Relaxed structures: In0.5Al0.5As/AlAs0.625Sb0.375 on InP(001)

Each layer is strained to the substrate's lattice, and an alloy is one quasirandom cell.

A superlattice of the two layers (Al36As41In12Sb7), relaxed in r2SCAN:
96
Lattice="8.3226 0 0 0 8.3226 0 0 0 34.9973" pbc="T T T"
Al 8.304 4.166 0.591
In 8.3 8.311 0.617
Al 4.179 0.077 0.655
Al 4.177 4.086 0.654
As 2.066 4.143 1.943
As 6.253 4.235 2.022
As 2.179 0.021 2.061
As 6.137 8.248 2.141
Al 6.207 6.206 3.539
In 2.099 2.12 3.613
In 6.228 2.116 3.607
In 2.12 6.205 3.572
As 8.208 6.239 4.973
As 4.284 6.127 5.09
As 0 2.078 5.15
As 4.166 2.188 5.227
Al 4.196 4.198 6.631
In 8.282 4.212 6.645
In 4.199 8.281 6.631
In 8.28 8.268 6.645
As 2.191 4.281 8.058
As 6.123 4.168 8.175
As 2.082 8.213 8.175
As 6.235 8.321 8.293
In 2.12 2.12 9.583
Al 6.206 2.116 9.592
Al 2.117 6.209 9.58
Al 6.207 6.211 9.588
As 0 6.122 10.888
As 8.215 2.195 11.002
As 4.164 6.239 11.011
As 4.276 2.082 11.127
Al 4.193 4.198 12.438
Al 8.288 4.197 12.426
Al 4.196 8.285 12.441
In 8.285 8.285 12.404
As 2.078 4.171 13.729
As 2.173 8.316 13.82
As 6.24 4.287 13.856
As 6.145 8.203 13.946
In 2.111 2.11 15.351
In 6.214 2.107 15.354
In 2.094 6.216 15.38
Al 6.228 6.219 15.41
As 0.001 2.091 16.905
As 4.253 6.216 16.909
As 8.231 6.229 16.873
As 4.162 2.103 16.986
Al 8.308 0.006 18.221
Al 4.176 4.177 18.326
Al 8.307 4.152 18.264
Al 4.176 8.306 18.267
As 6.262 0.013 19.626
As 2.062 8.318 19.593
As 6.266 4.147 19.693
As 2.057 4.162 19.658
Al 2.07 2.05 21.022
Al 1.99 6.268 20.99
Al 6.334 6.268 20.999
Al 6.254 2.051 21.056
As 0.009 2.04 22.428
As 4.154 2.021 22.42
As 0.004 6.292 22.451
Sb 4.159 6.276 22.497
Al 0.004 4.158 23.731
Al 0.004 0.018 23.906
Al 4.159 4.014 23.851
Al 4.159 0.123 24.023
As 2.042 0.053 25.364
As 6.282 0.053 25.36
Sb 2.041 4.127 25.388
Sb 6.283 4.125 25.383
Al 2.076 6.366 26.801
Al 6.248 6.365 26.801
Al 1.958 1.972 26.925
Al 6.365 1.972 26.924
As 0.001 2.028 28.424
Sb 4.161 2.03 28.4
Sb 0.002 6.275 28.419
Sb 4.161 6.292 28.411
Al 0.003 4.038 29.871
Al 0.002 0.105 29.959
Al 4.159 4.149 29.954
Al 4.159 0.01 30.074
As 2.058 4.112 31.303
As 6.265 4.117 31.289
As 2.04 0.042 31.393
As 6.283 0.036 31.381
Al 6.348 6.212 32.643
Al 1.973 6.213 32.65
Al 2.087 2.104 32.801
Al 6.238 2.104 32.771
As 8.306 2.176 34.134
As 8.319 6.139 34.101
Sb 4.163 6.237 34.126
As 4.181 2.086 34.196
